Relaxed point defects in La3SiO2N3 (Fmm2)

Each is one defect in a periodic cell, named by the atoms that it adds and removes. Nearby atoms may have rearranged, and its site needn't be the most stable one. Unless it was free, the lattice is the bulk crystal's, which may come from another functional.

N in place of one O atom (La24N25O15Si8, charge -1), relaxed in r2SCAN:
72
Lattice="9.7009 0 0 0 11.1244 0 4.8505 5.5622 9.5548" pbc="T T T"
La 4.852 5.561 0.005
La 9.7 11.115 0.018
O 4.852 1.709 0.391
O 9.695 3.837 0.374
O 9.698 7.251 0.386
O 4.837 9.411 0.404
N 1.375 9.426 1.644
N 1.355 1.691 1.719
N 8.336 1.691 1.725
Si 4.855 2.807 1.731
Si 9.697 2.761 1.725
N 3.496 3.884 1.692
N 6.212 3.887 1.679
La 1.733 5.545 1.692
La 7.964 5.56 1.7
N 3.487 7.24 1.733
N 6.206 7.241 1.708
Si 4.848 8.311 1.737
Si 9.706 8.366 1.704
N 8.336 9.424 1.67
La 3.114 11.148 1.705
La 6.583 11.13 1.697
N 9.699 3.934 3.002
N 9.715 7.26 3.032
N 4.857 9.436 3.042
N 4.863 12.791 3.028
La 4.845 5.526 3.312
La 9.695 11.131 3.337
La 7.367 2.762 4.044
La 2.431 8.354 3.964
La 7.261 8.366 3.978
La 2.31 2.775 4.06
O 2.489 5.552 4.094
O 7.207 5.57 4.093
O 2.377 11.026 4.073
O 7.32 11.04 4.077
La 9.699 5.594 4.78
La 4.851 11.131 4.777
N 9.698 12.812 5.1
O 4.845 3.866 5.188
O 4.844 7.279 5.165
O 9.692 9.388 5.18
N 8.342 3.903 6.521
N 11.06 3.902 6.494
La 6.577 5.557 6.477
La 12.819 5.569 6.483
N 8.34 7.241 6.51
N 11.059 7.241 6.492
Si 9.7 8.314 6.516
Si 4.851 8.367 6.508
N 3.491 9.436 6.513
N 6.215 9.433 6.489
La 7.988 11.139 6.469
La 11.409 11.128 6.46
N 3.482 12.816 6.483
N 6.212 12.812 6.463
Si 4.85 13.884 6.504
Si 9.7 13.915 6.475
N 4.856 7.229 7.809
N 9.708 9.44 7.823
N 9.709 12.824 7.838
N 4.861 14.996 7.826
La 9.696 5.552 8.081
La 4.845 11.127 8.069
La 7.278 8.346 8.749
La 12.118 8.362 8.764
La 7.289 13.917 8.78
La 12.106 13.907 8.764
O 7.346 5.589 8.873
O 12.053 5.565 8.868
O 7.2 11.135 8.861
O 12.201 11.128 8.863

N in place of one La atom (La23N25O16Si8, charge +2), relaxed in r2SCAN:
72
Lattice="9.7009 0 0 0 11.1244 0 4.8505 5.5622 9.5548" pbc="T T T"
La 9.696 11.133 0.047
O 4.871 1.718 0.395
O 9.885 3.877 0.407
O 9.764 7.266 0.398
O 4.894 9.427 0.409
N 1.382 1.66 1.613
N 3.528 7.25 1.631
N 8.364 1.717 1.666
Si 9.757 2.752 1.688
N 3.502 3.843 1.728
N 6.22 3.891 1.698
La 1.777 5.558 1.708
La 8.016 5.555 1.729
N 6.26 7.256 1.665
Si 4.887 8.31 1.734
Si 9.719 8.371 1.709
N 8.373 9.45 1.659
La 3.155 11.114 1.683
La 6.621 11.145 1.697
Si 4.892 2.806 1.751
N 1.389 9.425 1.753
N 9.806 3.839 3.037
N 9.713 7.257 3.036
N 4.987 12.797 3.031
N 4.864 9.405 3.057
La 4.88 5.563 3.263
La 9.77 11.13 3.411
La 2.333 2.679 3.912
La 7.346 2.782 3.907
La 2.279 8.301 3.901
La 7.358 8.395 3.934
O 2.42 11.402 3.891
O 7.215 5.424 4.063
O 2.53 5.785 4.087
O 7.347 11.034 4.09
La 4.878 11.122 4.681
La 9.711 5.536 4.766
O 9.532 9.374 5.15
O 4.792 3.83 5.163
O 5.037 7.239 5.188
O 9.499 12.854 5.158
N 12.425 9.966 6.281
N 11.078 3.801 6.428
N 8.274 7.234 6.424
N 12.404 11.137 6.439
N 8.332 3.901 6.458
La 6.673 5.532 6.463
La 12.774 5.575 6.473
N 11.03 7.303 6.512
Si 5.148 8.166 6.535
Si 9.63 8.337 6.503
N 5.965 9.587 6.496
La 8.118 11.124 6.499
N 5.989 12.698 6.451
Si 9.666 13.904 6.493
Si 5.082 14.066 6.513
N 12.527 12.307 6.594
N 4.605 7.315 7.838
N 4.669 14.953 7.84
N 9.481 9.376 7.867
N 9.519 12.886 7.872
La 9.682 5.573 8.077
La 4.902 11.121 8.2
La 11.97 8.448 8.833
O 12.003 5.408 8.856
O 7.32 5.521 8.858
O 7.202 11.139 8.868
La 7.416 13.867 8.929
La 12.012 13.991 8.86
La 7.382 8.396 8.973
O 12.317 10.828 9.025
La 9.796 11.138 9.474

N in place of one La atom (La23N25O16Si8, charge -2), loosely relaxed in r2SCAN:
72
Lattice="9.7009 0 0 0 11.1244 0 4.8505 5.5622 9.5548" pbc="T T T"
La 4.837 5.537 0.01
La 0.02 11.125 0.009
O 5.284 1.651 0.358
O 9.356 3.923 0.377
O 9.813 7.263 0.448
O 4.673 9.433 0.451
N 3.484 3.421 1.433
N 1.339 2.079 1.491
N 8.371 1.561 1.697
Si 5.074 2.691 1.694
Si 9.473 2.856 1.705
N 6.154 4.005 1.734
La 7.951 5.683 1.72
N 3.438 7.167 1.711
N 6.142 7.308 1.728
N 1.431 9.494 1.674
La 6.607 10.986 1.714
Si 4.748 8.321 1.776
Si 9.807 8.361 1.786
N 8.439 9.405 1.823
La 1.777 5.257 1.862
La 3.084 11.419 1.859
N 2.419 2.774 2.28
N 9.319 3.948 3
N 5.217 12.716 2.984
N 9.813 7.213 3.079
N 4.754 9.457 3.079
La 4.853 5.528 3.377
La 9.692 11.181 3.366
La 2.426 8.339 3.994
La 7.261 2.768 4.063
O 2.528 5.66 4.11
O 7.154 5.744 4.131
La 7.31 8.345 4.09
O 2.319 10.998 4.097
O 7.393 10.981 4.145
La 9.714 5.497 4.792
La 4.843 11.16 4.788
O 4.777 7.267 5.172
O 9.779 9.41 5.166
O 5.091 3.845 5.254
O 9.463 12.835 5.259
N 8.389 7.282 6.434
La 11.466 11.284 6.431
N 8.281 3.937 6.507
La 12.791 5.397 6.451
La 6.586 5.567 6.516
N 11.103 7.191 6.526
Si 9.775 8.313 6.492
Si 4.771 8.368 6.49
N 6.166 9.395 6.46
N 3.451 9.495 6.493
La 7.97 11.114 6.522
N 6.258 12.738 6.499
Si 4.958 13.875 6.586
Si 9.592 13.935 6.584
N 3.585 12.841 6.74
N 10.955 14.978 6.718
N 4.736 7.248 7.805
N 9.775 9.439 7.801
N 9.572 12.785 7.877
N 5.008 15.027 7.874
La 9.708 5.554 8.139
La 4.839 11.135 8.134
La 7.248 8.336 8.592
La 12.131 8.369 8.684
La 12.11 13.906 8.771
O 12.121 5.337 8.879
O 7.381 5.824 8.931
O 7.169 10.984 8.943
O 12.133 11.241 8.864
La 7.276 13.871 9.012

N in place of one La atom (La23N25O16Si8, charge -4), loosely relaxed in r2SCAN:
72
Lattice="9.7009 0 0 0 11.1244 0 4.8505 5.5622 9.5548" pbc="T T T"
La 4.865 5.568 0.01
O 0.457 7.119 0.335
La 9.646 11.076 0.279
O 4.873 1.779 0.376
O 9.596 3.983 0.402
O 4.801 9.41 0.442
N 8.404 8.946 1.112
N 8.249 1.814 1.476
N 1.384 1.863 1.52
Si 9.9 8.25 1.604
N 1.471 9.389 1.577
Si 4.899 2.846 1.735
Si 9.638 2.788 1.663
N 3.566 3.916 1.682
La 1.779 5.463 1.709
La 7.953 5.725 1.716
N 3.45 7.2 1.724
La 3.055 11.204 1.733
N 6.245 3.963 1.758
N 6.129 7.268 1.832
Si 4.78 8.325 1.795
La 6.615 11.092 1.782
N 8.285 9.693 2.379
N 9.855 7.209 2.981
N 4.854 12.82 3.002
N 9.635 3.839 3.053
N 4.686 9.482 3.065
La 4.856 5.57 3.366
La 7.386 2.7 3.942
La 2.252 8.587 3.919
La 2.204 2.68 3.965
O 7.294 5.822 4.135
La 7.437 8.394 4.119
O 2.411 11.133 4.1
O 2.5 5.227 4.151
O 7.178 11.46 4.202
La 9.734 5.568 4.81
La 4.835 11.177 4.782
O 5.17 3.847 5.192
O 4.727 7.242 5.217
O 9.745 9.309 5.25
O 9.769 12.932 5.229
N 6.216 9.42 6.357
La 8.023 11.149 6.397
La 11.409 11.132 6.407
N 3.519 12.894 6.379
N 8.322 3.94 6.451
La 6.581 5.592 6.544
La 12.85 5.565 6.524
N 11.101 7.18 6.508
Si 4.827 8.38 6.504
N 3.487 9.49 6.537
Si 4.926 13.911 6.526
Si 9.656 13.976 6.55
N 11.013 3.919 6.616
Si 9.792 8.305 6.604
N 8.406 7.271 6.683
N 6.235 12.782 6.685
N 9.577 12.832 7.841
N 4.839 15.057 7.811
N 4.876 7.293 7.855
N 9.924 9.483 7.853
La 4.898 11.124 8.053
La 9.72 5.584 8.161
La 12.09 13.896 8.643
La 7.266 8.362 8.809
O 7.265 10.833 8.817
La 7.292 13.955 8.835
O 7.352 5.518 8.89
O 12.055 5.631 8.889
La 12.203 8.308 8.856
O 12.24 11.402 8.872

N in place of one La atom (La23N25O16Si8, charge -6), loosely relaxed in r2SCAN:
72
Lattice="9.7009 0 0 0 11.1244 0 4.8505 5.5622 9.5548" pbc="T T T"
La 4.831 5.477 0.045
O 5.155 1.631 0.309
O 9.63 3.754 0.279
O 9.598 7.215 0.395
O 4.672 9.371 0.39
N 3.45 3.591 1.175
N 1.133 1.572 1.545
N 1.363 9.375 1.541
N 8.176 1.629 1.601
Si 4.874 2.743 1.614
Si 9.536 2.689 1.628
La 7.909 5.559 1.709
N 3.454 7.156 1.673
N 6.162 7.27 1.689
Si 4.764 8.295 1.735
Si 9.67 8.333 1.686
N 8.375 9.456 1.695
La 6.534 11.013 1.661
La 3.028 11.312 1.749
N 6.099 3.941 1.761
La 1.782 5.21 1.796
N 9.413 3.835 2.88
N 4.976 12.717 2.908
N 9.61 7.234 3.03
N 4.759 9.442 3.014
La 9.673 11.254 3.292
La 4.805 5.771 3.509
La 7.097 2.802 3.906
La 2.164 8.29 3.901
N 2.337 5.469 3.984
O 2.248 10.941 4.045
O 7.263 5.224 4.078
La 7.485 8.405 4.088
O 7.365 10.989 4.055
La 9.749 5.302 4.721
La 4.782 11.097 4.746
O 5.928 7.228 5.12
O 4.965 3.848 5.249
O 3.726 7.37 5.173
O 9.72 9.337 5.164
O 9.461 12.804 5.233
Si 4.785 8.234 6.269
N 6.165 12.699 6.304
La 12.738 5.407 6.362
N 6.128 9.457 6.45
La 11.43 11.147 6.438
La 6.631 5.48 6.502
N 8.373 7.23 6.524
Si 9.722 8.272 6.549
La 7.911 11.114 6.477
Si 4.888 13.829 6.53
N 3.496 9.53 6.566
Si 9.626 13.856 6.593
N 11.04 7.183 6.676
N 3.508 12.802 6.738
N 8.274 14.905 6.686
N 10.933 14.957 6.656
N 4.776 7.139 7.647
N 9.73 9.47 7.77
N 9.765 12.688 7.838
N 5.025 14.91 7.864
La 9.692 5.526 8.093
La 4.814 11.072 8.078
La 12.12 8.352 8.635
La 7.165 8.24 8.66
La 12.082 13.862 8.749
O 12.064 5.273 8.849
O 7.168 11.237 8.819
O 7.364 5.76 8.912
O 12.15 11.013 8.893
La 7.246 13.79 8.959
La 14.488 16.637 9.49

N in place of one La atom (La23N25O16Si8, charge +1, atomic moments summing to 0.5 μB), relaxed in r2SCAN:
72
Lattice="9.7009 0 0 0 11.1244 0 4.8505 5.5622 9.5548" pbc="T T T"
La 9.7 11.117 0.04
O 4.856 1.686 0.392
O 9.822 3.85 0.375
O 9.769 7.252 0.418
O 4.912 9.404 0.419
N 1.386 1.653 1.57
N 6.226 3.862 1.614
N 3.527 7.234 1.638
N 8.376 1.692 1.716
Si 9.76 2.737 1.681
Si 4.891 2.787 1.728
La 8.015 5.536 1.732
La 1.778 5.555 1.701
N 6.251 7.234 1.712
Si 4.881 8.295 1.75
Si 9.719 8.356 1.735
N 8.365 9.426 1.663
La 3.154 11.107 1.677
La 6.625 11.134 1.7
N 3.508 3.838 1.755
N 1.384 9.42 1.793
N 9.84 3.841 3.013
N 5.015 12.789 3.028
N 9.698 7.232 3.054
N 4.841 9.405 3.064
La 4.881 5.54 3.268
La 9.78 11.124 3.414
La 2.379 2.705 3.895
La 7.338 2.754 3.926
O 2.434 11.444 3.884
La 2.313 8.281 3.956
La 7.342 8.392 3.981
O 7.214 5.283 4.065
O 2.535 5.799 4.1
O 7.34 11.008 4.096
La 4.861 11.091 4.701
La 9.709 5.51 4.77
O 5.182 7.174 5.128
O 4.653 3.772 5.169
O 9.515 9.362 5.153
O 9.5 12.866 5.16
N 12.173 10.31 6.339
N 11.06 3.838 6.436
N 8.32 7.183 6.42
Si 4.982 8.216 6.444
N 6.024 12.715 6.425
N 8.334 3.887 6.52
La 6.637 5.536 6.473
La 12.787 5.563 6.491
N 11.075 7.351 6.522
Si 9.638 8.327 6.505
N 6.04 9.53 6.532
La 8.11 11.114 6.496
N 12.376 11.458 6.453
Si 9.672 13.906 6.506
Si 4.981 13.994 6.51
N 12.715 12.613 6.568
N 4.79 7.194 7.786
N 4.677 14.918 7.847
N 9.461 9.355 7.874
N 9.562 12.864 7.871
La 9.688 5.562 8.079
La 4.907 11.119 8.174
La 11.968 8.476 8.796
O 12.019 5.43 8.863
O 7.335 5.486 8.864
La 7.298 8.345 8.862
O 7.187 11.166 8.865
La 7.41 13.865 8.879
La 12.034 13.968 8.896
O 12.324 10.914 9.018
La 9.779 11.122 9.477

N in place of one La atom (La23N25O16Si8, charge -1, atomic moments summing to 0.6 μB), loosely relaxed in r2SCAN:
72
Lattice="9.7009 0 0 0 11.1244 0 4.8505 5.5622 9.5548" pbc="T T T"
La 4.838 5.537 0.012
O 5.168 1.623 0.381
O 9.409 3.871 0.396
O 9.776 7.28 0.447
O 4.677 9.427 0.442
N 3.507 3.521 1.541
N 1.48 2.109 1.627
N 8.467 1.526 1.749
Si 5.03 2.635 1.73
Si 9.522 2.857 1.749
N 2.169 3.303 1.721
La 7.913 5.609 1.721
N 3.489 7.18 1.718
N 6.199 7.311 1.666
N 1.429 9.479 1.669
La 6.639 11.009 1.723
N 6.122 3.938 1.765
La 1.68 5.64 1.785
Si 4.8 8.304 1.761
Si 9.776 8.383 1.784
N 8.435 9.439 1.822
La 3.156 11.121 1.804
N 9.275 3.939 3.031
N 5.167 12.66 3.005
N 9.759 7.238 3.08
N 4.806 9.43 3.07
La 4.807 5.488 3.381
La 9.726 11.162 3.404
La 7.26 2.751 4.092
O 2.498 5.718 4.119
O 7.128 5.739 4.123
La 2.448 8.339 4.136
La 7.326 8.318 4.057
O 2.364 10.952 4.101
O 7.405 10.982 4.158
La 9.726 5.477 4.792
La 4.858 11.137 4.808
O 5.063 3.829 5.25
O 4.764 7.267 5.179
O 9.797 9.402 5.184
O 9.483 12.83 5.259
N 8.387 7.26 6.43
La 11.473 11.282 6.447
N 8.281 3.908 6.54
La 12.789 5.395 6.465
La 6.579 5.58 6.495
N 11.114 7.212 6.544
Si 9.763 8.302 6.503
Si 4.783 8.351 6.508
N 6.177 9.379 6.504
N 3.456 9.469 6.496
La 7.983 11.1 6.52
N 6.258 12.745 6.519
Si 4.941 13.865 6.585
Si 9.617 13.925 6.581
N 10.962 14.986 6.707
N 3.58 12.821 6.758
N 4.755 7.232 7.817
N 9.712 9.41 7.823
N 9.611 12.774 7.871
N 5.004 15.021 7.868
La 9.707 5.562 8.122
La 4.837 11.114 8.135
La 7.27 8.348 8.601
La 12.125 8.381 8.685
La 12.109 13.897 8.811
O 12.118 5.346 8.892
O 7.368 5.782 8.937
O 7.184 11.029 8.928
O 12.133 11.132 8.858
La 7.292 13.893 8.851
La 4.877 16.68 9.552

N in place of one La atom (La23N25O16Si8, charge -3, atomic moments summing to 0.7 μB), loosely relaxed in r2SCAN:
72
Lattice="9.7009 0 0 0 11.1244 0 4.8505 5.5622 9.5548" pbc="T T T"
La 4.878 5.569 0.006
La 9.709 11.16 0.174
O 0.371 7.132 0.34
O 4.883 1.769 0.371
O 9.552 3.975 0.402
O 4.814 9.427 0.437
N 8.399 9.079 1.252
N 8.272 1.762 1.495
N 1.396 1.877 1.48
Si 9.916 8.237 1.623
N 1.449 9.396 1.553
Si 4.901 2.84 1.726
Si 9.643 2.78 1.66
N 3.581 3.925 1.676
N 6.261 3.94 1.745
La 1.782 5.455 1.699
La 7.954 5.674 1.718
N 3.474 7.2 1.72
La 3.062 11.201 1.727
N 6.175 7.294 1.778
Si 4.802 8.332 1.784
La 6.627 11.117 1.779
N 8.269 9.632 2.493
N 9.641 3.829 3.047
N 9.851 7.203 2.988
N 4.843 12.813 2.99
N 4.705 9.482 3.062
La 4.855 5.56 3.354
La 2.274 8.589 3.94
La 2.211 2.675 3.958
La 7.393 2.707 3.962
O 2.504 5.227 4.143
O 7.278 5.802 4.134
O 2.419 11.131 4.089
La 7.387 8.323 4.237
O 7.175 11.504 4.214
La 9.746 5.555 4.808
La 4.841 11.183 4.778
O 5.142 3.851 5.214
O 4.759 7.242 5.206
O 9.751 9.324 5.24
O 9.788 12.934 5.232
N 8.329 3.929 6.442
N 6.223 9.417 6.355
La 11.4 11.133 6.403
La 8.02 11.166 6.396
N 3.503 12.885 6.39
La 6.589 5.561 6.534
La 12.847 5.561 6.515
N 11.098 7.184 6.493
Si 4.832 8.377 6.497
N 3.487 9.477 6.525
Si 4.903 13.906 6.543
N 11.025 3.913 6.649
N 8.392 7.272 6.614
Si 9.787 8.306 6.579
Si 9.667 13.973 6.554
N 6.222 12.791 6.707
N 4.883 7.287 7.843
N 9.581 12.833 7.847
N 4.799 15.046 7.841
N 9.887 9.461 7.853
La 4.875 11.116 8.054
La 9.721 5.586 8.152
La 12.069 13.901 8.666
La 12.183 8.307 8.837
La 7.301 8.386 8.785
O 7.249 10.857 8.826
La 7.287 13.938 8.831
O 7.351 5.526 8.872
O 12.057 5.663 8.88
O 12.225 11.397 8.864

N in place of one Si atom (La24N25O16Si7, charge +1), loosely relaxed in r2SCAN:
72
Lattice="9.7009 0 0 0 11.1244 0 4.8505 5.5622 9.5548" pbc="T T T"
La 0.016 11.113 0.001
O 9.54 4.189 0.192
O 4.851 1.632 0.436
O 9.731 7.312 0.36
O 4.834 9.427 0.371
N 3.489 3.817 1.646
N 6.241 3.817 1.632
La 1.688 5.365 1.605
La 7.984 5.468 1.634
Si 4.863 2.773 1.702
N 3.467 7.222 1.696
N 6.196 7.237 1.711
Si 4.832 8.307 1.702
Si 9.711 8.346 1.705
N 8.348 9.439 1.715
N 1.367 9.451 1.719
La 6.594 11.127 1.729
La 3.109 11.159 1.743
N 1.143 1.782 2.047
N 8.558 1.761 2.016
N 9.695 2.417 2.303
N 9.677 3.58 2.961
N 9.713 7.186 3.004
N 4.835 9.475 2.979
N 4.872 12.821 3.063
La 4.835 5.545 3.257
La 9.704 11.032 3.385
La 2.406 8.246 3.928
La 7.263 8.275 3.954
La 7.179 2.768 4.099
O 2.474 5.469 4.053
O 7.214 5.504 4.072
O 7.333 11.134 4.067
O 2.371 11.165 4.087
La 2.516 2.777 4.152
La 9.703 5.534 4.764
La 4.851 11.092 4.782
O 4.825 7.271 5.143
O 9.692 9.397 5.139
O 4.845 3.897 5.163
O 9.7 12.883 5.199
N 11.055 7.21 6.345
N 8.35 7.228 6.439
N 6.232 9.426 6.423
N 3.483 12.863 6.407
N 6.236 12.872 6.398
N 8.353 3.929 6.54
N 11.067 3.898 6.548
La 6.584 5.545 6.471
La 12.817 5.581 6.48
Si 9.717 8.297 6.457
Si 4.852 8.377 6.472
N 3.488 9.447 6.5
La 11.425 11.116 6.463
La 7.973 11.154 6.452
Si 4.857 13.916 6.495
Si 9.694 13.956 6.55
N 4.875 7.279 7.808
N 9.717 9.408 7.776
N 9.662 12.812 7.838
N 4.86 15.039 7.813
La 4.847 11.202 8.033
La 9.71 5.629 8.112
La 7.243 8.347 8.602
La 12.309 8.392 8.754
O 7.234 11.199 8.821
O 12.133 11.319 8.815
La 7.327 13.828 8.832
La 12.076 13.824 8.794
O 7.31 5.788 8.936
O 12.116 5.809 8.935
La 9.701 11.075 9.536

N in place of one Si atom (La24N25O16Si7, charge -1), loosely relaxed in r2SCAN:
72
Lattice="9.7009 0 0 0 11.1244 0 4.8505 5.5622 9.5548" pbc="T T T"
La 0.037 11.123 0.044
O 9.633 4.206 0.19
O 4.682 1.679 0.417
O 9.597 7.314 0.354
O 4.913 9.423 0.378
N 3.494 3.905 1.649
La 1.662 5.357 1.615
N 8.57 1.748 1.695
Si 4.802 2.785 1.716
N 6.221 3.781 1.687
La 7.99 5.5 1.658
N 6.217 7.197 1.696
N 3.497 7.282 1.715
Si 4.897 8.325 1.718
Si 9.655 8.362 1.697
N 1.335 9.406 1.656
N 8.3 9.457 1.719
La 3.047 11.213 1.737
La 6.618 11.185 1.709
N 1.256 1.718 1.916
N 9.715 2.268 2.396
N 9.687 3.565 3.044
N 9.683 7.202 2.989
N 5.002 9.477 3.001
N 4.745 12.809 3.051
La 4.821 5.567 3.273
La 9.689 11.157 3.372
La 2.314 8.294 3.853
La 7.242 2.763 4.009
La 7.276 8.302 3.987
O 2.463 5.419 4.057
O 7.204 5.513 4.072
O 2.366 10.834 4.125
O 7.333 11.374 4.076
La 2.448 2.812 4.161
La 9.694 5.46 4.716
La 4.852 11.093 4.763
O 9.468 9.394 5.118
O 4.794 3.902 5.151
O 4.863 7.274 5.166
O 9.882 12.82 5.277
N 10.995 7.267 6.206
Si 9.631 8.301 6.436
N 6.283 9.465 6.369
N 3.448 12.824 6.377
N 6.193 12.908 6.429
N 8.395 3.875 6.481
La 6.583 5.501 6.491
La 12.795 5.679 6.492
N 8.307 7.18 6.524
Si 4.929 8.386 6.489
La 11.444 11.002 6.493
La 7.976 11.202 6.463
Si 4.797 13.925 6.481
N 11.106 3.923 6.59
N 3.574 9.438 6.605
Si 9.76 13.944 6.571
N 9.622 9.44 7.742
N 5.017 7.28 7.818
N 4.724 15.043 7.795
N 9.692 12.829 7.884
La 4.864 11.244 8.018
La 9.713 5.644 8.094
La 7.239 8.37 8.664
O 7.227 11.214 8.837
O 12.147 11.22 8.835
La 12.094 13.85 8.773
O 7.352 5.474 8.894
O 12.089 5.871 8.895
La 7.362 13.907 8.882
La 12.542 8.427 8.971
La 9.705 11.078 9.537

N in place of one Si atom (La24N25O16Si7, charge -3), loosely relaxed in r2SCAN:
72
Lattice="9.7009 0 0 0 11.1244 0 4.8505 5.5622 9.5548" pbc="T T T"
La 9.709 10.946 0.02
O 9.457 4.262 0.094
O 5.026 1.711 0.387
O 9.794 7.293 0.371
O 4.817 9.391 0.401
N 9.863 1.946 1.185
N 8.61 1.517 1.622
Si 4.878 2.78 1.726
N 3.453 3.78 1.702
N 6.228 3.888 1.699
La 8.055 5.443 1.685
La 1.682 5.584 1.709
N 3.471 7.193 1.746
N 6.184 7.237 1.672
Si 4.818 8.287 1.731
Si 9.752 8.333 1.721
N 8.341 9.337 1.692
N 1.407 9.38 1.699
La 3.155 11.099 1.719
La 6.671 11.239 1.712
N 1.276 1.395 1.887
N 9.777 7.223 3.021
N 4.851 9.405 3.037
N 4.963 12.745 2.987
N 9.609 4.001 3.298
La 4.854 5.506 3.305
La 9.711 11.009 3.325
La 2.026 2.901 3.905
La 7.215 8.334 3.854
La 2.469 8.402 4.039
La 7.537 2.886 4.078
O 2.518 5.413 4.12
O 7.186 5.795 4.099
O 2.371 10.962 4.074
O 7.389 11.02 4.091
La 4.873 11.189 4.741
La 9.701 5.704 4.854
O 5.155 3.927 5.115
O 4.695 7.288 5.134
O 9.821 9.382 5.205
O 9.659 12.867 5.209
N 3.545 12.92 6.25
N 6.126 9.428 6.404
La 11.431 11.239 6.442
N 6.297 12.799 6.424
Si 4.955 13.917 6.374
N 8.276 3.942 6.478
La 12.822 5.464 6.503
La 6.598 5.729 6.499
Si 4.756 8.401 6.454
N 3.418 9.498 6.468
La 7.942 10.959 6.511
N 10.989 3.869 6.611
N 11.147 7.219 6.554
N 8.423 7.318 6.556
Si 9.813 8.342 6.575
Si 9.616 13.969 6.562
N 4.939 14.989 7.722
N 4.734 7.275 7.77
N 10.002 9.533 7.796
N 9.517 12.831 7.85
La 4.795 11.311 7.982
La 9.678 5.662 8.132
La 12.254 8.383 8.736
La 7.286 13.916 8.709
O 12.132 11.484 8.812
O 12.055 5.461 8.883
O 7.319 5.581 8.909
O 7.178 11.053 8.867
La 11.974 13.91 8.911
La 6.559 8.383 9.192
La 9.676 11.068 9.552

N in place of one Si atom (La24N25O16Si7, charge -2, atomic moments summing to 0.7 μB), loosely relaxed in r2SCAN:
72
Lattice="9.7009 0 0 0 11.1244 0 4.8505 5.5622 9.5548" pbc="T T T"
La 4.84 5.504 0.005
O 9.69 4.278 0.195
O 5.107 1.711 0.367
O 9.817 7.317 0.36
O 4.718 9.411 0.391
N 9.836 1.847 1.234
N 8.58 1.515 1.646
N 3.485 3.773 1.647
N 6.173 7.26 1.625
Si 4.906 2.772 1.711
N 6.256 3.878 1.721
La 8.07 5.439 1.685
La 1.685 5.533 1.699
Si 4.794 8.298 1.716
Si 9.771 8.342 1.711
N 8.356 9.338 1.719
N 1.39 9.464 1.661
La 3.139 11.136 1.728
La 6.633 11.172 1.705
N 3.449 7.213 1.765
N 1.211 1.586 2.03
N 9.849 7.244 3.013
N 4.85 9.424 3.02
N 4.954 12.719 2.963
N 9.551 4.016 3.306
La 4.852 5.503 3.292
La 9.698 10.988 3.334
La 7.202 8.323 3.841
La 2.031 2.912 3.996
La 7.535 2.887 4.045
La 2.478 8.39 4.019
O 2.522 5.415 4.121
O 7.176 5.795 4.082
O 7.38 10.943 4.092
O 2.366 10.998 4.059
La 4.87 11.191 4.749
La 9.693 5.723 4.844
O 5.127 3.909 5.1
O 4.727 7.297 5.145
O 9.859 9.383 5.199
O 9.621 12.859 5.206
N 3.528 12.926 6.299
N 3.412 9.488 6.446
La 11.434 11.209 6.439
N 6.283 12.773 6.402
Si 4.959 13.905 6.371
N 8.265 3.937 6.546
N 10.98 3.889 6.511
La 12.807 5.474 6.488
La 6.589 5.7 6.482
N 8.398 7.328 6.518
Si 4.746 8.394 6.478
N 6.119 9.426 6.526
La 7.945 10.965 6.503
N 11.125 7.216 6.614
Si 9.791 8.343 6.571
Si 9.62 13.975 6.55
N 4.988 14.995 7.705
N 4.68 7.263 7.79
N 9.937 9.535 7.795
N 9.638 12.847 7.85
La 4.815 11.273 8
La 9.656 5.655 8.126
La 12.205 8.408 8.721
La 7.31 13.819 8.733
O 7.242 11.241 8.844
O 12.173 11.34 8.829
O 12.028 5.326 8.878
La 11.946 13.868 8.851
O 7.255 5.857 8.962
La 6.656 8.325 9.081
La 14.497 16.448 9.506

La in place of one O atom (La25N24O15Si8, charge +1), loosely relaxed in r2SCAN:
72
Lattice="9.7009 0 0 0 11.1244 0 4.8505 5.5622 9.5548" pbc="T T T"
O 4.974 9.111 0.037
La 0.027 0.064 0.052
O 4.836 1.679 0.433
O 9.683 3.85 0.408
O 9.741 7.205 0.416
N 8.354 9.393 1.545
N 8.319 1.701 1.629
Si 4.785 2.829 1.635
N 3.451 3.888 1.563
N 6.166 3.869 1.63
N 3.486 7.18 1.641
Si 4.857 8.223 1.628
N 1.392 9.407 1.595
La 6.616 11.026 1.59
N 1.359 1.727 1.698
La 1.714 5.517 1.701
La 7.965 5.547 1.728
N 6.214 7.181 1.733
Si 9.729 8.38 1.721
La 3.073 11.128 1.65
Si 9.683 2.754 1.759
N 4.815 9.514 2.74
N 4.741 1.758 3.009
N 9.719 7.281 3.046
N 9.668 3.847 3.094
La 4.835 5.617 3.32
La 9.679 11.332 3.445
La 6.906 2.666 3.662
La 2.644 2.8 3.872
O 7.237 10.952 3.946
La 7.318 8.345 3.978
La 2.372 8.43 3.972
O 2.411 10.954 4.038
O 2.472 5.34 4.096
O 7.184 5.618 4.089
La 4.85 11.012 4.704
La 9.714 5.657 4.762
O 4.701 7.313 5.063
O 9.718 9.439 5.119
O 4.858 3.891 5.171
La 9.233 13.661 5.28
N 8.37 7.274 6.337
N 11.099 7.262 6.279
N 6.177 9.376 6.348
N 6.364 12.861 6.256
Si 4.812 8.328 6.432
Si 9.743 8.346 6.402
La 11.447 11.139 6.443
N 3.615 12.759 6.411
Si 4.95 13.852 6.428
La 6.648 5.493 6.507
La 12.825 5.531 6.508
N 3.502 9.458 6.504
La 7.927 10.959 6.467
N 11.123 15.001 7.073
N 8.44 15.123 7.212
N 4.864 7.202 7.726
N 9.643 12.62 7.681
N 9.76 9.35 7.803
N 4.946 14.9 7.833
Si 9.79 14.279 7.859
La 4.841 11.029 8.007
La 9.73 5.965 8.066
La 7.164 8.32 8.809
La 12.23 8.341 8.808
O 7.129 11.126 8.833
La 12.508 13.788 8.838
O 7.311 5.94 8.887
O 12.116 5.886 8.852
O 12.269 11.189 8.872
La 7.042 13.749 8.868
La 9.708 11.046 9.531
